Relaxed structures: amorphous SiO2/HfO2 with an oxide layer of 50% Ho and 50% Zr

Each slab has the added oxide between SiO2 below and HfO2 above. Learned potentials melted, quenched and relaxed it. DFT then relaxed only its middle, for up to 12 steps.

A slab (Hf24Ho4O110Si24Zr4), relaxed in r2SCAN:
166
Lattice="10.5 0 0 0 10.5 0 0 0 29" pbc="T T F"
O 3.919 6.022 5.343
O 6.755 5.609 5.353
O 9.316 6.219 5.361
O 10.026 8.776 5.359
O 8.464 3.611 5.527
O 1.366 6.71 5.526
O 8.96 0.891 5.742
Si 8.218 5.173 5.926
Si 10.4 7.28 5.927
O 2.693 2.35 6.04
Si 5.292 5.45 6.027
O 5.055 3.831 6.094
O 0.951 0.298 6.207
Si 9.948 10.167 6.21
Si 8.991 2.382 6.447
Si 2.692 6.386 6.377
O 4.995 1.237 6.734
Si 4.161 2.634 6.712
O 0.071 2.704 6.719
Si 1.38 1.749 6.806
O 3.12 7.67 7.271
O 5.299 9.043 7.346
O 5.401 6.365 7.394
O 2.547 5.173 7.471
O 8.339 5.241 7.545
O 10.437 7.407 7.558
O 9.418 9.768 7.708
O 8.08 2.36 7.8
Si 5.199 0.071 7.861
Si 4.609 7.704 7.929
O 3.86 3.095 8.234
O 1.715 1.569 8.369
O 6.625 0.3 8.568
Si 9.597 8.398 8.558
O 3.906 0.121 8.839
Si 3.162 4.442 8.798
O 8.208 7.57 8.827
Si 8.342 5.941 8.986
Si 7.281 1.752 9.052
Si 2.616 0.854 9.49
O 6.217 2.899 9.516
O 4.557 7.637 9.521
O 1.852 4.534 9.749
O 4.425 4.933 9.694
O 9.693 5.328 9.766
O 7.033 5.447 9.763
O 10.272 8.529 9.981
Si 5.887 4.382 10.143
O 1.647 10.27 10.143
O 8.262 1.487 10.315
Si 0.479 4.754 10.625
O 2.875 1.923 10.701
O 2.205 7.797 10.723
Si 1.088 8.933 10.796
Si 3.833 7.785 10.975
O 0.394 3.147 11.223
O 4.326 9.264 11.455
O 5.915 4.31 11.749
Si 1.839 2.483 11.815
Si 8.086 1.62 11.928
O 0.685 5.573 11.981
O 4.078 6.68 12.088
O 0.577 9.238 12.302
O 6.681 0.973 12.352
O 8.18 3.221 12.391
O 9.279 0.758 12.61
Zr 5.771 9.733 12.675
O 1.238 1.298 12.795
O 2.379 3.556 12.848
Si 6.982 4.272 12.96
O 6.96 8.223 13.036
Si 0.178 0.094 13.093
Ho 2.528 5.714 13.247
O 7.758 5.674 13.34
Ho 10.374 3.498 13.664
Si 7.302 7.061 14.149
O 6.159 3.819 14.237
O 4.851 9.833 14.371
O 2.523 7.554 14.623
O 0.187 10.142 14.64
O 0.54 5.284 14.711
O 8.865 2.625 14.816
O 5.871 6.717 14.934
O 8.488 7.687 15.1
O 3.215 4.929 15.425
Ho 0.412 7.596 15.359
Zr 4.316 7.957 15.517
O 1.133 2.515 15.627
O 4.481 2.341 15.782
Zr 5.049 4.153 15.85
Hf 4.817 0.455 16.186
O 2.948 10.239 16.16
Hf 1.111 0.537 16.306
Zr 1.42 4.465 16.352
Hf 8.371 2.532 16.642
O 5.865 9.162 16.587
Ho 8.034 9.348 16.774
O 6.837 1.012 16.941
O 6.861 3.968 16.961
O 9.566 0.826 17.088
O 1.026 6.463 17.101
O 0.482 8.976 17.079
O 9.782 3.921 17.194
O 4.054 7.327 17.322
O 4.581 4.34 18.094
O 8.383 7.699 18.067
O 4.522 0.762 18.219
O 1.383 0.812 18.314
O 1.528 4.228 18.414
Hf 1.169 7.777 18.668
O 8.004 2.456 18.869
Hf 6.52 4.116 18.912
Hf 6.487 0.8 18.992
O 8.115 10.161 18.987
Hf 9.902 0.634 19.148
Hf 10.052 4.222 19.104
O 8.211 5.15 19.236
Hf 4.375 7.744 19.218
O 2.783 9.016 19.217
Hf 3.014 0.643 19.471
Hf 3.183 4.351 19.482
O 2.82 6.395 19.542
O 10.446 6.268 19.729
O 5.937 6.199 19.756
Hf 8.227 7.033 19.758
O 0.192 9.37 19.816
O 5.577 9.424 19.81
O 0.028 2.448 19.871
O 5.693 2.519 19.863
O 2.823 2.489 20.001
O 4.214 0.743 21.429
O 9.465 0.748 21.427
O 4.218 4.244 21.43
O 9.468 4.249 21.428
O 4.22 7.749 21.432
O 9.472 7.741 21.43
O 1.489 0.743 21.623
O 6.739 0.744 21.626
O 1.493 4.244 21.625
O 6.743 4.245 21.623
O 1.498 7.743 21.623
O 6.745 7.742 21.625
Hf 0.375 2.494 21.91
Hf 5.625 2.494 21.913
Hf 0.377 5.994 21.913
Hf 5.629 5.993 21.914
Hf 0.378 9.491 21.91
Hf 5.626 9.492 21.914
Hf 2.961 0.742 23.012
Hf 8.21 0.744 23.011
Hf 2.961 4.241 23.013
Hf 8.212 4.244 23.013
Hf 2.964 7.742 23.015
Hf 8.214 7.742 23.013
O 1.812 2.491 23.439
O 4.252 2.493 23.382
O 7.062 2.495 23.44
O 9.502 2.496 23.379
O 1.814 5.993 23.443
O 4.255 5.991 23.383
O 7.065 5.993 23.442
O 9.506 5.993 23.385
O 1.813 9.491 23.439
O 4.255 9.494 23.387
O 7.064 9.492 23.44
O 9.504 9.495 23.378

A slab (Hf24Ho4O110Si24Zr4), relaxed in r2SCAN:
166
Lattice="10.5 0 0 0 10.5 0 0 0 29" pbc="T T F"
O 10.09 9.16 5.048
O 9.346 1.275 5.132
O 10.116 6.56 5.117
O 9.196 4.045 5.263
O 2.081 8.043 5.357
Si 0.441 7.893 5.629
O 7.469 5.895 5.798
Si 9.2 10.285 5.824
Si 9.087 5.543 5.909
O 4.703 9.292 5.948
O 7.614 9.796 5.92
O 5.853 1.203 6.114
Si 9.341 2.633 6.053
O 4.55 5.86 6.104
Si 3.198 8.731 6.429
Si 6.062 10.117 6.459
O 5.995 3.833 6.575
Si 6.083 5.442 6.571
O 8.076 2.392 7.032
O 0.166 2.857 6.955
O 2.293 9.936 7.024
Si 6.465 2.39 7.057
O 10.027 10.475 7.229
Si 3.392 6.002 7.306
O 0.282 7.858 7.271
O 1.754 5.787 7.372
O 9.614 5.577 7.485
O 3.493 7.612 7.582
Si 1.002 10.329 7.923
O 6.267 6.156 8.014
Si 0.398 6.431 8.081
O 6.15 9.936 8.076
O 3.85 4.76 8.275
O 1.461 1.271 8.505
Si 0.568 2.601 8.497
O 6.029 2.026 8.575
O 1.429 3.839 9.134
Si 6.388 0.534 9.222
O 0.963 9.48 9.287
O 7.987 0.302 9.429
O 9.779 2.337 9.42
Si 2.899 4.422 9.622
Si 6.58 5.814 9.556
O 0.185 6.719 9.646
O 7.401 4.397 9.694
O 7.451 6.984 10.207
Si 9.032 1.175 10.265
O 2.783 5.981 10.299
O 5.26 5.768 10.52
O 5.552 0.172 10.563
O 3.517 3.463 10.726
O 4.342 8.307 10.674
Si 0.983 9.97 10.829
Si 4.027 6.766 11.034
O 10.056 0.253 11.087
Si 7.772 3.637 11.068
O 8.057 2.071 11.176
Si 0.139 7.311 11.172
O 2.082 0.477 11.411
O 1.146 8.523 11.543
O 9.217 7.927 11.648
Si 5.196 9.422 11.554
Si 7.668 7.468 11.749
O 9.011 4.39 11.878
O 6.61 8.688 12.039
O 6.541 3.801 12.084
O 0.545 6.098 12.137
O 1.042 3.567 12.295
Ho 4.488 4.252 12.499
Si 10.466 4.692 12.613
O 4.056 6.53 12.645
Zr 1.881 1.861 12.812
O 7.465 6.414 12.948
O 4.453 9.754 12.935
O 3.638 2.435 13.523
Zr 7.63 4.457 13.819
O 0.393 1.427 14.04
O 8.397 2.576 14.111
O 10.071 4.87 14.185
O 5.638 4.514 14.353
Ho 4.78 8.144 14.387
Si 9.438 1.525 14.805
O 8.809 0.023 14.956
Ho 4.965 1.44 15.057
O 5.977 9.943 15.227
O 7.878 5.304 15.614
O 3.258 7.566 15.749
Hf 7.712 9.148 15.834
Hf 9.758 5.677 16.022
O 6.332 7.531 16.176
O 9.704 2.062 16.327
O 6.141 2.681 16.311
O 9.319 7.632 16.261
O 3.33 1.608 16.389
Ho 5.792 5.224 16.359
O 0.897 6.342 17.433
Hf 2.806 7.547 17.623
O 9.485 4.659 17.691
O 7.751 9.578 17.769
O 4.382 3.961 17.945
O 4.633 6.467 17.892
O 7.008 4.666 18.039
Hf 3.044 2.433 18.095
O 1.154 8.883 18.054
O 4.32 8.997 18.095
Hf 9.761 2.664 18.172
O 1.199 3.308 18.155
Zr 6.246 2.783 18.267
Hf 9.988 7.663 18.282
Zr 6.126 7.829 18.376
O 8.039 7.12 18.546
O 7.87 1.765 18.828
O 4.868 1.455 18.87
O 10.094 0.892 19.181
O 2.508 0.883 19.283
O 2.633 6.254 19.368
Hf 1.045 4.971 19.473
Hf 4.452 5.204 19.622
Hf 8.03 5.376 19.612
Hf 1.062 10.109 19.645
Hf 4.288 10.239 19.644
Hf 8.181 10.436 19.551
O 10.034 6.327 19.78
O 6.107 6.481 19.948
O 9.678 9.03 19.971
O 6.268 9.395 19.953
O 2.799 3.811 20.101
O 9.651 3.775 20.053
O 6.13 3.813 20.152
O 2.736 9.006 20.189
O 0.962 4.984 21.729
O 4.478 4.981 21.731
O 7.966 4.987 21.732
O 0.967 10.237 21.732
O 4.479 10.232 21.736
O 7.979 10.236 21.734
O 0.968 2.461 21.922
O 4.471 2.455 21.92
O 7.968 2.46 21.924
O 0.973 7.711 21.918
O 4.476 7.708 21.924
O 7.974 7.709 21.929
Hf 2.719 3.574 22.21
Hf 6.219 3.578 22.215
Hf 9.717 3.579 22.213
Hf 2.724 8.827 22.215
Hf 6.226 8.827 22.218
Hf 9.723 8.831 22.216
Hf 0.968 0.994 23.314
Hf 4.471 0.993 23.315
Hf 7.971 0.993 23.315
Hf 0.97 6.244 23.309
Hf 4.473 6.241 23.312
Hf 7.972 6.241 23.316
O 2.72 2.143 23.74
O 6.217 2.144 23.744
O 9.718 2.145 23.742
O 2.72 4.952 23.674
O 6.221 4.952 23.688
O 9.717 4.953 23.684
O 2.721 7.391 23.74
O 6.221 7.393 23.746
O 9.726 7.394 23.742
O 2.721 10.202 23.683
O 6.227 10.203 23.687
O 9.724 10.203 23.689

A slab (Hf24Ho4O110Si24Zr4), relaxed in r2SCAN:
166
Lattice="10.5 0 0 0 10.5 0 0 0 29" pbc="T T F"
O 8.869 8.301 5.29
O 10.175 5.834 5.411
O 0.759 0.532 5.547
O 6.502 7.397 5.537
O 6.655 10.052 5.54
O 0.396 3.266 5.592
O 6.299 2.237 5.676
O 8.28 4 5.691
O 0.887 8.255 5.851
Si 7.415 8.677 5.934
Si 10.03 7.358 5.977
Si 9.808 4.388 6.085
O 5.803 4.938 6.089
Si 6.811 3.659 6.282
Si 0.844 1.93 6.397
Si 6.358 0.833 6.521
Si 0.954 9.727 6.533
Si 6.037 6.415 6.732
O 2.39 1.992 6.96
O 4.859 0.7 7.237
O 2.43 9.941 7.201
O 7.738 0.859 7.419
O 4.779 7.23 7.374
O 9.678 7.114 7.541
O 10.222 1.77 7.597
O 7.6 8.695 7.576
O 10.159 9.803 7.555
Si 3.263 0.778 7.671
O 9.866 4.404 7.7
O 6.827 3.411 7.879
O 7.197 6.24 7.891
Si 9.21 0.554 8.066
Si 8.287 7.394 8.309
O 2.878 5.903 8.441
O 4.265 3.652 8.698
Si 3.914 7.117 8.717
Si 5.845 3.388 9.122
O 1.382 3.919 9.211
O 3.437 0.767 9.308
Si 10.279 4.291 9.265
Si 2.93 4.46 9.312
O 5.848 1.821 9.361
O 8.747 0.188 9.602
O 3.379 8.387 9.588
O 8.476 7.634 9.86
O 9.29 3.207 9.996
O 4.869 6.592 9.991
Si 4.798 0.98 10.211
O 10.039 5.622 10.211
O 6.695 3.962 10.402
O 5.913 10.291 10.491
Si 7.511 0.165 10.725
O 3.251 4.252 10.902
Si 9.355 6.882 11.005
Si 4.006 7.608 10.951
Si 8.02 3.199 11.054
O 7.687 1.635 11.409
O 4.358 1.838 11.515
O 0.023 7.835 11.626
O 2.812 6.896 11.708
O 7.971 9.54 11.813
O 4.886 8.459 11.988
Si 3.609 3.194 12.093
O 8.291 6.661 12.243
O 8.425 3.866 12.449
O 2.175 2.582 12.644
Ho 10.005 9.732 12.723
Hf 1.489 7.073 13.15
O 4.356 3.898 13.303
Zr 7.254 8.258 13.409
Si 4.544 8.567 13.611
O 0.188 5.603 13.651
O 0.75 0.635 13.82
O 2.99 8.837 13.823
Si 1.766 1.882 14.014
Zr 8.616 5.147 13.957
O 5.634 9.692 14.046
O 5.311 7.221 14.136
O 0.594 8.531 14.124
O 8.604 9.359 14.291
O 2.542 6.217 14.601
O 8.092 6.981 14.775
Ho 4.569 5.237 14.943
O 2.924 1.197 14.976
O 6.882 4.56 15.009
O 1.032 2.868 15.071
Zr 1.744 9.773 15.372
Zr 1.122 5.033 15.518
O 9.509 4.272 15.565
Ho 5.402 0.452 15.895
O 6.816 2.178 16.039
O 2.962 4.264 16.162
Hf 8.862 8.197 16.256
Si 6.773 3.758 16.44
O 0.049 9.302 16.426
Ho 9.627 2.266 16.474
O 7.296 9.445 16.528
O 3.37 9.45 16.513
O 0.206 6.386 16.667
Hf 2.481 2.461 16.855
O 0.979 0.976 17.043
O 5.485 4.599 17.043
O 4.348 1.933 17.145
O 8.189 6.597 17.5
O 0.761 3.784 17.565
O 8.027 3.82 17.579
Hf 9.628 5.195 17.91
O 5.332 10.346 17.997
O 8.51 1.274 18.059
O 4.355 7.035 18.322
O 9.069 8.842 18.448
Hf 0.331 9.976 18.449
Hf 3.713 8.924 18.454
Hf 7.333 10.066 18.462
O 1.788 8.747 18.714
O 2.69 2.441 18.92
Hf 4.843 5.228 18.943
Hf 4.684 1.54 19.152
O 5.925 3.266 19.285
Hf 7.911 2.607 19.478
O 9.782 3.492 19.547
Hf 7.986 7.235 19.454
O 6.649 8.632 19.582
O 9.779 6.07 19.679
O 3.405 0.101 19.753
Hf 1.339 3.548 19.773
O 2.929 4.927 19.778
O 6.559 5.825 19.811
O 10.145 0.517 19.912
O 6.632 0.926 19.855
O 1.242 1.92 21.47
O 4.746 1.915 21.469
O 8.25 1.919 21.474
O 1.246 7.171 21.482
O 4.748 7.166 21.479
O 8.253 7.168 21.478
O 1.249 4.643 21.678
O 4.745 4.639 21.668
O 8.251 4.642 21.673
O 1.25 9.89 21.67
O 4.751 9.888 21.664
O 8.254 9.891 21.667
Hf 3 0.505 21.949
Hf 6.502 0.506 21.953
Hf 10.001 0.51 21.956
Hf 2.999 5.757 21.965
Hf 6.498 5.756 21.959
Hf 10 5.76 21.966
Hf 1.248 3.168 23.06
Hf 4.746 3.168 23.055
Hf 8.248 3.17 23.06
Hf 1.251 8.424 23.065
Hf 4.752 8.422 23.059
Hf 8.253 8.422 23.06
O 2.996 1.875 23.421
O 6.497 1.875 23.426
O 9.998 1.877 23.43
O 3 7.129 23.436
O 6.503 7.126 23.43
O 10 7.129 23.44
O 3 4.316 23.492
O 6.495 4.316 23.483
O 9.998 4.319 23.492
O 3.003 9.571 23.483
O 6.502 9.568 23.481
O 10.002 9.573 23.488

A slab (Hf24Ho4O110Si24Zr4), relaxed in r2SCAN:
166
Lattice="10.5 0 0 0 10.5 0 0 0 29" pbc="T T F"
O 4.819 0.511 5.171
O 2.461 5.691 5.334
O 5.513 8.206 5.323
O 1.726 8.403 5.438
O 7.354 10.024 5.439
O 10.147 10.12 5.411
O 2.208 0.648 5.499
O 3.628 3.132 5.525
O 5.112 5.533 5.511
O 7.657 6.452 5.476
O 10.402 6.494 5.705
Si 3.611 1.467 5.847
Si 5.764 9.775 5.766
Si 3.704 4.766 5.937
Si 6.106 6.777 5.915
Si 1.202 9.896 5.917
Si 1.471 6.856 5.972
Si 8.765 9.824 6.255
Si 8.962 6.721 6.447
O 8.879 8.307 6.851
O 8.666 0.412 7.445
O 3.866 1.414 7.448
O 5.441 9.821 7.373
O 6.324 6.992 7.52
O 1.096 9.805 7.522
O 8.414 3.063 7.593
O 3.632 4.993 7.558
O 1.766 6.825 7.581
O 8.94 5.704 7.726
Si 7.987 1.631 8.242
Si 5.03 0.634 8.265
O 6.371 1.542 8.315
Si 3.048 6.274 8.403
O 0.923 1.662 8.507
Si 8.961 4.293 8.523
O 4.09 7.516 8.601
Si 5.726 7.703 8.819
Si 1.195 0.141 8.894
O 0.04 3.918 8.883
O 6.727 8.954 9.225
Si 0.942 2.818 9.667
O 4.814 0.17 9.783
O 8.231 0.791 9.758
O 7.875 4.277 9.807
O 0.029 10.028 9.767
O 2.412 0.068 9.949
O 2.543 3.116 9.854
O 2.462 5.894 9.865
O 5.944 6.782 10.111
O 5.209 3.55 10.178
Si 7.808 9.68 10.165
O 8.912 8.518 10.57
Si 3.668 0.204 10.948
Si 3.78 3.202 10.894
Si 6.648 3.929 10.929
O 0.216 2.406 11.014
O 1.188 7.951 10.978
Si 10.439 9.012 11.005
Si 2.2 6.675 11.262
Si 5.46 6.614 11.618
O 7.211 10.07 11.641
O 3.911 1.697 11.667
O 3.821 6.982 11.747
O 7.118 2.703 11.834
Ho 9.035 1.555 11.947
O 6.194 5.203 11.936
O 3.501 4.233 12.046
O 3.689 9.678 12.154
O 10.323 9.881 12.36
O 1.569 5.987 12.55
O 5.961 7.831 12.617
Si 6.877 9.172 12.967
O 9.21 2.388 13.796
Zr 2.785 4.871 13.809
Zr 3.758 8.309 13.799
O 8.152 8.803 13.825
O 5.925 10.174 13.833
Hf 5.145 1.67 14.021
O 3.962 3.206 14.444
Ho 10.284 9.178 14.446
O 3.825 6.422 14.482
O 2.014 8.768 14.656
O 7.863 4.497 14.828
O 6.826 2.047 14.942
Si 8.28 2.915 14.975
O 1.506 3.946 14.998
O 3.851 0.866 15.306
O 9.141 0.085 15.511
O 4.434 8.873 15.563
O 1.256 0.622 15.749
O 6.702 7.573 15.731
Hf 2.393 2.397 15.805
Hf 7.943 6.117 15.902
O 9.595 7.459 15.887
Ho 7.144 9.726 15.922
Hf 2.819 9.824 16.345
O 9.132 2.778 16.38
Hf 10.042 0.704 17.155
Ho 5.002 7.424 17.205
O 3.459 2.965 17.342
O 1.005 2.37 17.539
O 6.426 5.57 17.49
O 8.943 5.599 17.558
O 0.684 9.317 17.613
O 6.026 9.241 17.743
O 6.294 2.585 17.754
O 0.899 5.602 17.805
Zr 10.296 7.34 17.831
O 3.119 8.414 17.83
O 8.545 9.927 17.854
Zr 10.036 3.816 18.056
O 3.829 5.798 18.105
O 2.994 0.419 18.191
Hf 4.977 4.039 18.169
O 9.261 1.846 18.679
Hf 2.343 2.199 19.118
O 8.779 7.54 19.145
Hf 7.293 9.211 19.23
Hf 2.026 9.38 19.236
Hf 7.442 2.311 19.303
Hf 2.286 5.515 19.281
Hf 7.57 5.805 19.264
O 8.697 4.101 19.52
O 3.538 3.805 19.647
O 0.997 3.871 19.685
O 6.249 7.403 19.729
O 1.209 7.456 19.654
O 6.564 0.523 19.823
O 1.079 0.584 19.796
O 6.219 4.129 19.806
O 2.234 2.241 21.399
O 7.487 2.242 21.417
O 2.23 5.74 21.399
O 7.482 5.745 21.417
O 2.236 9.255 21.401
O 7.491 9.252 21.418
O 4.961 2.244 21.61
O 10.205 2.242 21.604
O 4.956 5.746 21.603
O 10.202 5.741 21.6
O 4.962 9.247 21.609
O 10.208 9.243 21.605
Hf 0.822 0.494 21.886
Hf 6.076 0.495 21.903
Hf 0.818 3.992 21.883
Hf 6.072 3.994 21.899
Hf 0.817 7.492 21.882
Hf 6.071 7.495 21.9
Hf 3.481 2.243 22.99
Hf 8.739 2.239 23
Hf 3.48 5.743 22.988
Hf 8.736 5.74 22.999
Hf 3.484 9.247 22.988
Hf 8.741 9.242 23
O 2.191 0.498 23.361
O 4.631 0.494 23.422
O 7.445 0.494 23.379
O 9.888 0.491 23.421
O 2.187 3.995 23.357
O 4.627 3.997 23.418
O 7.441 3.993 23.373
O 9.884 3.991 23.418
O 2.188 7.496 23.351
O 4.626 7.494 23.419
O 7.441 7.494 23.374
O 9.884 7.488 23.416

A slab (Hf24Ho4O110Si24Zr4), relaxed in r2SCAN:
166
Lattice="10.5 0 0 0 10.5 0 0 0 29" pbc="T T F"
O 3.666 2.724 5.229
O 3.032 5.545 5.152
O 1.016 7.548 5.186
O 10.329 9.98 5.377
O 8.821 7.913 5.453
O 4.324 0.111 5.613
O 6.169 8.656 5.577
O 1.853 0.997 5.76
O 6.963 6.157 5.817
Si 2.386 6.914 5.834
O 3.54 8.05 5.814
O 9.912 2.078 5.873
Si 3.625 4.202 5.918
Si 10.304 8.427 5.855
Si 3.38 1.358 6.08
Si 7.364 7.682 6.12
Si 0.332 0.782 6.195
Si 4.714 9.126 6.158
O 7.902 3.769 6.305
O 5.187 4.408 6.285
O 10.488 4.592 6.597
Si 9.413 3.357 6.74
Si 6.7 4.818 6.663
O 2.556 3.998 7.141
O 1.871 6.428 7.317
O 10.494 8.426 7.485
Si 1.29 4.928 7.553
O 3.558 1.579 7.687
O 7.48 7.823 7.72
O 0.295 0.471 7.799
O 4.841 9.188 7.759
O 9.469 2.91 8.301
O 6.757 5.049 8.274
Si 10.331 9.633 8.574
O 4.723 3.605 8.901
O 8.769 9.652 8.98
Si 4.12 2.08 9.128
O 0.871 4.506 9.061
Si 7.708 8.457 9.202
Si 4.95 9.588 9.301
Si 5.767 4.718 9.469
O 4.893 0.685 9.569
Si 10.331 3.356 9.586
O 5.195 6.213 9.81
O 6.387 9.12 9.83
O 3.856 8.585 10.021
O 0.625 9.801 9.986
O 0.549 2.031 10.14
O 8.201 7.473 10.408
O 3.222 2.308 10.468
Si 4.027 7.064 10.558
O 6.579 4.03 10.651
O 9.413 4.001 10.741
O 2.885 5.942 10.785
Si 0.409 0.622 10.963
O 9.574 0.618 11.793
O 1.712 0.67 11.961
Si 2.879 1.771 11.951
Si 8.295 7.324 12.033
Si 6.499 3.444 12.176
Si 9.188 4.517 12.243
O 4.38 7.192 12.171
O 6.78 1.895 12.307
O 9.377 6.125 12.292
Hf 3.57 5.302 12.581
O 4.115 1.136 12.734
O 5.066 4.037 12.689
O 2.387 3.144 12.764
O 7.758 4.207 12.906
O 6.93 7.013 12.857
O 8.888 8.594 12.866
O 6.072 9.685 12.996
Ho 8.029 0.348 13.136
O 10.258 3.723 13.192
O 1.75 5.442 13.416
Si 4.981 0.202 13.71
Si 1.261 3.914 13.688
Zr 5.419 7.877 13.842
O 4.047 9.535 14.403
O 4.02 6.18 14.468
Hf 9.709 8.169 14.743
O 5.896 0.968 14.792
O 1.102 8.464 14.803
O 9.063 10.17 15.077
O 10.223 6.05 15.153
O 1.39 3.74 15.28
Ho 1.901 6.387 15.486
O 8.996 2.594 15.585
O 3.353 1.568 15.807
O 5.839 3.868 15.793
O 5.91 7.481 15.774
Ho 2.395 10.011 15.862
Zr 9.663 4.375 16.15
Hf 5.093 5.598 16.166
Zr 5.441 2.07 16.441
O 9.105 7.83 16.55
Hf 9.094 0.978 16.632
O 0.777 1.212 16.673
O 2.79 7.954 16.674
Zr 2.186 2.634 17.086
O 3.392 5.128 17.153
O 7.122 1.456 17.351
O 8.323 4.865 17.451
O 0.603 4.172 17.629
O 7.837 9.624 17.875
O 3.864 9.965 17.885
O 4.127 2.529 18.008
O 5.81 5.979 18.024
O 0.654 9.49 17.977
Ho 6.026 8.263 18.076
Hf 9.385 8.296 18.381
Hf 2.421 8.329 18.554
O 9.36 1.367 18.725
O 0.692 7.01 18.789
O 2.051 1.714 19.065
O 7.862 7.205 19.119
Hf 4.154 5.253 19.232
Hf 7.53 5.281 19.236
O 3.881 7.196 19.223
Hf 0.522 0.451 19.409
Hf 7.415 0.524 19.374
Hf 4.007 0.832 19.407
Hf 0.579 5.14 19.39
O 5.808 1.58 19.692
O 5.939 9.54 19.83
O 5.834 4.399 19.934
O 2.376 4.459 19.864
O 9.299 4.455 19.924
O 9.389 9.63 19.981
O 2.337 9.772 19.978
O 4.092 0.352 21.549
O 7.595 0.346 21.558
O 0.585 0.35 21.554
O 0.581 5.598 21.554
O 4.09 5.597 21.55
O 7.587 5.596 21.554
O 0.585 3.073 21.743
O 4.088 3.076 21.743
O 7.586 3.069 21.743
O 0.59 8.325 21.745
O 4.093 8.327 21.734
O 7.595 8.322 21.745
Hf 2.336 4.193 22.036
Hf 5.839 4.193 22.037
Hf 9.335 4.192 22.036
Hf 2.342 9.444 22.032
Hf 5.846 9.445 22.032
Hf 9.342 9.445 22.043
Hf 0.588 1.608 23.135
Hf 4.09 1.61 23.132
Hf 7.588 1.608 23.139
Hf 0.586 6.859 23.134
Hf 4.089 6.862 23.127
Hf 7.588 6.857 23.136
O 2.344 0.321 23.5
O 5.84 0.321 23.502
O 9.343 0.32 23.515
O 2.337 5.573 23.5
O 5.84 5.571 23.506
O 9.336 5.568 23.506
O 2.337 2.761 23.563
O 5.837 2.762 23.567
O 9.336 2.76 23.563
O 2.343 8.012 23.557
O 5.837 8.012 23.558
O 9.339 8.01 23.57
